Relaxed crystal structures

Sc3Ni2Te2 (P-3m1), relaxed in r2SCAN:
{"group": "P-3m1", "cell": {"a": 3.976, "c": 10.782}, "sites": [["Ni", "2d", "1/3", "2/3", 0.9967], ["Sc", "2c", 0, 0, 0.1458], ["Te", "2d", "1/3", "2/3", 0.3331], ["Sc", "1b", 0, 0, 0.5]]}

Ni2Sc9Te8 (P-3m1), relaxed in r2SCAN:
{"group": "P-3m1", "cell": {"a": 4.072, "c": 31.601}, "sites": [["Ni", "2d", "1/3", "2/3", 1], ["Sc", "2c", 0, 0, 0.0483], ["Te", "2d", "1/3", "2/3", 0.1108], ["Sc", "2c", 0, 0, 0.1659], ["Te", "2d", "2/3", "1/3", 0.2221], ["Sc", "2c", 0, 0, 0.2775], ["Te", "2d", "1/3", "2/3", 0.3331], ["Sc", "2c", 0, 0, 0.3885], ["Te", "2d", "2/3", "1/3", 0.4443], ["Sc", "1b", 0, 0, 0.5]]}

Sr8NiSi (P4/nmm), relaxed in r2SCAN:
{"group": "P4/nmm", "origin": 2, "cell": {"a": 4.171, "c": 52.53}, "sites": [["Ni", "2a", 0.75, 0.25, 0], ["Si", "2c", 0.25, 0.25, 0.0192], ["Sr", "2c", 0.75, 0.75, 0.0466], ["Sr", "2c", 0.25, 0.25, 0.1082], ["Sr", "2c", 0.75, 0.75, 0.1683], ["Sr", "2c", 0.25, 0.25, 0.2285], ["Sr", "2c", 0.75, 0.75, 0.2887], ["Sr", "2c", 0.25, 0.25, 0.349], ["Sr", "2c", 0.75, 0.75, 0.4094], ["Sr", "2c", 0.25, 0.25, 0.4698]]}

Ba8NiSi (P4/nmm), relaxed in r2SCAN:
{"group": "P4/nmm", "origin": 2, "cell": {"a": 4.206, "c": 60.32}, "sites": [["Ni", "2a", 0.75, 0.25, 0], ["Si", "2c", 0.25, 0.25, 0.0161], ["Ba", "2c", 0.75, 0.75, 0.0441], ["Ba", "2c", 0.25, 0.25, 0.1077], ["Ba", "2c", 0.75, 0.75, 0.1678], ["Ba", "2c", 0.25, 0.25, 0.2283], ["Ba", "2c", 0.75, 0.75, 0.2891], ["Ba", "2c", 0.25, 0.25, 0.3498], ["Ba", "2c", 0.75, 0.75, 0.4102], ["Ba", "2c", 0.25, 0.25, 0.4702]]}

Sr2NiSi (C2/m), no spin, relaxed in r2SCAN:
{"group": "C2/m", "cell": {"a": 5.32, "b": 6.363, "c": 15.455, "beta": 91.77}, "sites": [["Sr", "4i", 0.215, 0, 0.1661], ["Sr", "4i", 0.7389, 0, 0.3916], ["Ni", "4g", 0, 0.2039, 0], ["Si", "4i", 0.3074, 0, 0.947]]}
